Relaxed surfaces of Ca7Ge3N2 (I4/mmm)

Miller indices refer to the conventional cell with roughly a = 4.8 Å, c = 24.7 Å. A slab's termination, or an adsorbate's site, needn't be the most stable one. Unless it was free, the lattice is the bulk crystal's, which may come from another functional.

A (001) slab (14 Ca, 6 Ge and 4 N atoms, net moment 0.2 μB), relaxed in r2SCAN:
24
Lattice="4.795 0 0 0 4.795 0 0 0 36.8561" pbc="T T F"
Ca 2.398 2.398 7.572
Ge 0 0 7.847
N 2.398 2.398 9.862
Ca 2.398 0 9.982
Ca 0 2.398 9.982
Ge 0 0 12.285
Ca 2.398 2.398 12.3
Ca 2.398 0 14.613
Ca 0 2.398 14.613
N 2.398 2.398 14.724
Ge 0 0 16.673
Ca 2.398 2.398 17.101
Ca 0 0 19.755
Ge 2.398 2.398 20.183
N 0 0 22.132
Ca 2.398 0 22.243
Ca 0 2.398 22.243
Ca 0 0 24.556
Ge 2.398 2.398 24.571
Ca 2.398 0 26.874
Ca 0 2.398 26.874
N 0 0 26.995
Ge 2.398 2.398 29.009
Ca 0 0 29.284

A (103) slab (42 Ca, 18 Ge and 12 N atoms, net moment 0.8 μB), relaxed in r2SCAN with the first 30 atoms held:
72
Lattice="4.795 0 0 0 28.3987 0 0 0 27.423" pbc="T T F"
Ge 0 6.795 11.502
Ge 2.398 20.995 11.502
Ca 2.398 11.77 11.644
Ca 0 25.97 11.644
Ge 2.398 2.546 11.787
Ge 0 16.746 11.787
Ca 2.398 8.566 12.543
Ca 0 22.766 12.543
Ca 0 13.76 12.813
Ca 2.398 27.96 12.813
N 2.398 13.861 12.872
N 0 28.06 12.872
Ca 2.398 5.206 13.349
Ca 0 19.405 13.349
Ge 0 10.556 13.712
Ge 2.398 24.755 13.712
Ca 0 1.707 14.074
Ca 2.398 15.906 14.074
N 2.398 7.251 14.551
Ca 0 7.352 14.61
N 0 21.451 14.551
Ca 2.398 21.551 14.61
Ca 2.398 12.546 14.881
Ca 0 26.745 14.881
Ge 0 4.366 15.636
Ge 2.398 18.566 15.636
Ca 2.398 9.342 15.779
Ca 0 23.541 15.779
Ge 2.398 0.118 15.921
Ge 0 14.317 15.921
Ca 0 0.03 7.609
Ca 0 15.456 8.258
Ca 0 25.152 8.439
Ca 2.398 11.519 8.539
N 2.398 15.945 8.504
N 0 1.939 8.678
Ca 2.398 2.091 8.713
Ca 2.398 7.779 9.191
Ca 2.398 17.966 9.222
Ge 2.398 27.051 9.161
Ca 0 21.579 9.597
Ge 0 12.806 9.785
Ca 0 3.769 10.188
N 2.398 9.756 10.175
N 0 23.831 10.231
Ge 2.398 5.269 10.526
Ca 0 9.883 10.521
Ca 2.398 14.856 10.551
Ge 0 18.806 10.56
Ca 2.398 23.957 10.55
Ca 0 0.73 10.754
Ca 2.398 6.182 16.669
Ge 0 1.644 16.897
Ca 0 11.354 16.873
Ge 2.398 16.505 16.863
Ca 0 20.455 16.872
Ca 2.398 25.428 16.902
Ca 2.398 3.144 17.235
N 2.398 11.48 17.192
N 0 25.555 17.248
Ge 2.398 22.506 17.638
Ca 2.398 13.733 17.826
Ca 0 17.345 18.201
Ca 0 27.532 18.232
Ge 0 8.26 18.262
Ca 0 4.821 18.71
N 2.398 4.974 18.745
N 0 19.367 18.919
Ca 0 23.793 18.884
Ca 2.398 10.16 18.984
Ca 2.398 19.856 19.165
Ca 2.398 6.883 19.814

A (101) slab (42 Ca, 18 Ge and 12 N atoms, net moment 2 μB), relaxed in r2SCAN with the first 28 atoms held:
72
Lattice="4.795 0 0 0 24.9509 0 0 0 29.1369" pbc="T T F"
Ge 0 7.734 12.216
Ge 2.398 20.21 12.216
Ca 2.398 9.75 12.61
Ca 0 22.225 12.61
Ge 0 12.015 13.054
Ge 2.398 24.49 13.054
Ca 0 1.804 13.497
Ca 2.398 14.279 13.497
Ge 2.398 3.82 13.892
Ge 0 16.295 13.892
Ca 2.398 6.847 14.485
Ca 0 19.322 14.485
N 2.398 9.175 14.941
N 0 21.65 14.941
Ca 0 9.289 14.963
Ca 2.398 21.765 14.963
Ca 2.398 11.554 15.407
Ca 0 24.029 15.407
Ca 2.398 1.343 15.85
N 0 1.458 15.873
Ca 0 13.819 15.85
N 2.398 13.933 15.873
Ca 0 3.786 16.328
Ca 2.398 16.261 16.328
Ge 0 6.813 16.921
Ge 2.398 19.288 16.921
Ca 2.398 8.828 17.316
Ca 0 21.304 17.316
Ge 0 9.093 7.501
Ca 2.398 11.043 7.888
Ca 0 23.533 7.941
Ge 2.398 0.372 8.588
Ge 0 12.98 8.621
Ca 0 2.292 8.653
Ca 2.398 15.209 8.794
Ca 2.398 8.092 9.324
Ge 0 17.201 9.292
N 0 22.488 9.994
N 2.398 10.222 10.144
Ca 0 20.106 10.197
Ca 0 10.313 10.307
Ca 2.398 22.679 10.272
Ca 2.398 12.525 10.8
Ca 0 24.907 10.811
N 0 2.406 10.955
Ca 2.398 2.207 11.13
N 2.398 14.898 11.104
Ca 0 14.81 11.19
Ge 2.398 6.24 11.653
Ca 2.398 17.2 11.738
Ca 0 4.537 11.927
Ge 0 11.103 17.945
Ge 2.398 23.653 17.895
Ca 0 0.921 18.14
Ca 2.398 13.325 18.145
Ge 2.398 3.06 18.618
Ca 2.398 6.025 18.77
Ge 0 15.786 18.826
Ge 2.398 17.697 18.808
N 2.398 8.293 19.626
Ca 2.398 21.054 19.563
Ca 0 8.287 19.659
N 0 21.031 19.773
Ca 0 18.817 19.858
Ca 2.398 10.655 20.017
Ca 0 23.33 20.071
Ca 2.398 0.698 20.542
N 0 0.761 20.536
Ca 0 3.046 20.476
Ca 0 13.04 20.497
N 2.398 13.15 20.508
Ca 2.398 15.403 20.761

A (210) slab (70 Ca, 30 Ge and 20 N atoms, net moment 3.9 μB), relaxed in r2SCAN with the first 48 atoms held:
120
Lattice="10.722 0 0 0 24.4858 0 0 0 24.6698" pbc="T T F"
Ge 3.217 0 10.727
Ca 8.578 2.308 10.727
Ge 3.217 4.362 10.727
Ca 3.217 7.446 10.727
N 3.217 9.819 10.727
Ca 8.578 9.935 10.727
Ca 3.217 12.243 10.727
Ca 8.578 14.551 10.727
N 3.217 14.667 10.727
Ca 3.217 17.039 10.727
Ge 3.217 20.124 10.727
Ca 8.578 22.178 10.727
Ca 6.433 0 11.799
Ca 1.072 2.308 11.799
N 6.433 2.424 11.799
Ca 6.433 4.797 11.799
Ge 6.433 7.881 11.799
Ca 1.072 9.935 11.799
Ge 6.433 12.243 11.799
Ca 1.072 14.551 11.799
Ge 6.433 16.605 11.799
Ca 6.433 19.689 11.799
N 6.433 22.061 11.799
Ca 1.072 22.178 11.799
Ge 9.65 0 12.871
Ca 4.289 2.308 12.871
Ge 9.65 4.362 12.871
Ca 9.65 7.446 12.871
N 9.65 9.819 12.871
Ca 4.289 9.935 12.871
Ca 9.65 12.243 12.871
Ca 4.289 14.551 12.871
N 9.65 14.667 12.871
Ca 9.65 17.039 12.871
Ge 9.65 20.124 12.871
Ca 4.289 22.178 12.871
Ca 2.144 0 13.943
Ca 7.505 2.308 13.943
N 2.144 2.424 13.943
Ca 2.144 4.797 13.943
Ge 2.144 7.881 13.943
Ca 7.505 9.935 13.943
Ge 2.144 12.243 13.943
Ca 7.505 14.551 13.943
Ge 2.144 16.605 13.943
Ca 2.144 19.689 13.943
N 2.144 22.061 13.943
Ca 7.505 22.178 13.943
Ca 5.017 3.877 6.65
Ca 5.015 20.604 6.652
Ca 4.896 -0.002 7.1
N 4.174 2.126 7.428
N 4.173 22.356 7.429
Ca 9.506 9.888 7.589
Ca 9.507 14.594 7.589
Ca 9.091 2.388 7.659
Ca 9.092 22.096 7.66
Ge 4.185 12.245 7.879
Ca 7.292 12.243 8.519
Ca 2.265 2.299 8.588
Ge 7.202 4.509 8.634
N 7.575 9.814 8.603
N 7.577 14.671 8.603
Ge 7.203 19.975 8.634
Ca 2.264 22.185 8.588
Ge 7.648 -0.001 8.719
Ca 2.152 10.028 8.653
Ca 2.153 14.459 8.652
Ca 7.653 7.45 8.959
Ca 7.658 17.035 8.961
Ge 4.968 5.545 9.248
N 10.644 2.485 9.343
Ge 4.972 18.937 9.25
N 10.644 22.002 9.344
Ge 10.68 12.239 9.448
Ge 0.088 7.937 9.476
Ge 0.088 16.549 9.472
Ca 5.38 2.217 9.566
Ca 5.42 9.898 9.637
Ca 5.421 14.591 9.635
Ca 5.38 22.267 9.565
Ca 10.629 0 9.666
Ca 10.687 4.892 9.899
Ca 10.688 19.592 9.902
Ca 5.396 7.351 14.77
Ca 5.395 17.136 14.767
Ca 10.663 2.345 15.033
Ca 5.454 12.243 15.004
Ca 10.662 22.137 15.034
Ca 10.703 10.026 15.104
Ca 10.703 14.462 15.104
Ge 5.403 0.003 15.222
Ge 5.273 4.306 15.194
Ge 5.273 20.18 15.198
N 5.439 9.758 15.327
N 5.439 14.727 15.326
Ge 0.393 6.698 15.422
Ge 0.389 17.792 15.42
Ca 8.43 4.793 15.71
Ca 8.425 19.693 15.708
Ca 3.209 2.215 16.017
Ge 8.881 7.734 16.036
Ge 8.435 12.244 15.95
Ge 8.88 16.753 16.036
Ca 3.208 22.27 16.018
N 8.508 2.429 16.067
Ca 3.096 9.944 16.082
Ca 3.097 14.543 16.082
N 8.506 22.058 16.067
Ca 8.791 0 16.151
Ge 1.176 -0.002 16.791
Ca 6.992 9.855 17.011
Ca 6.991 14.633 17.01
Ca 6.577 2.355 17.08
Ca 6.576 22.135 17.081
N 1.187 10.117 17.242
N 1.188 14.372 17.241
Ca 0.465 12.245 17.57
Ca 0.344 8.366 18.02
Ca 0.346 16.124 18.018
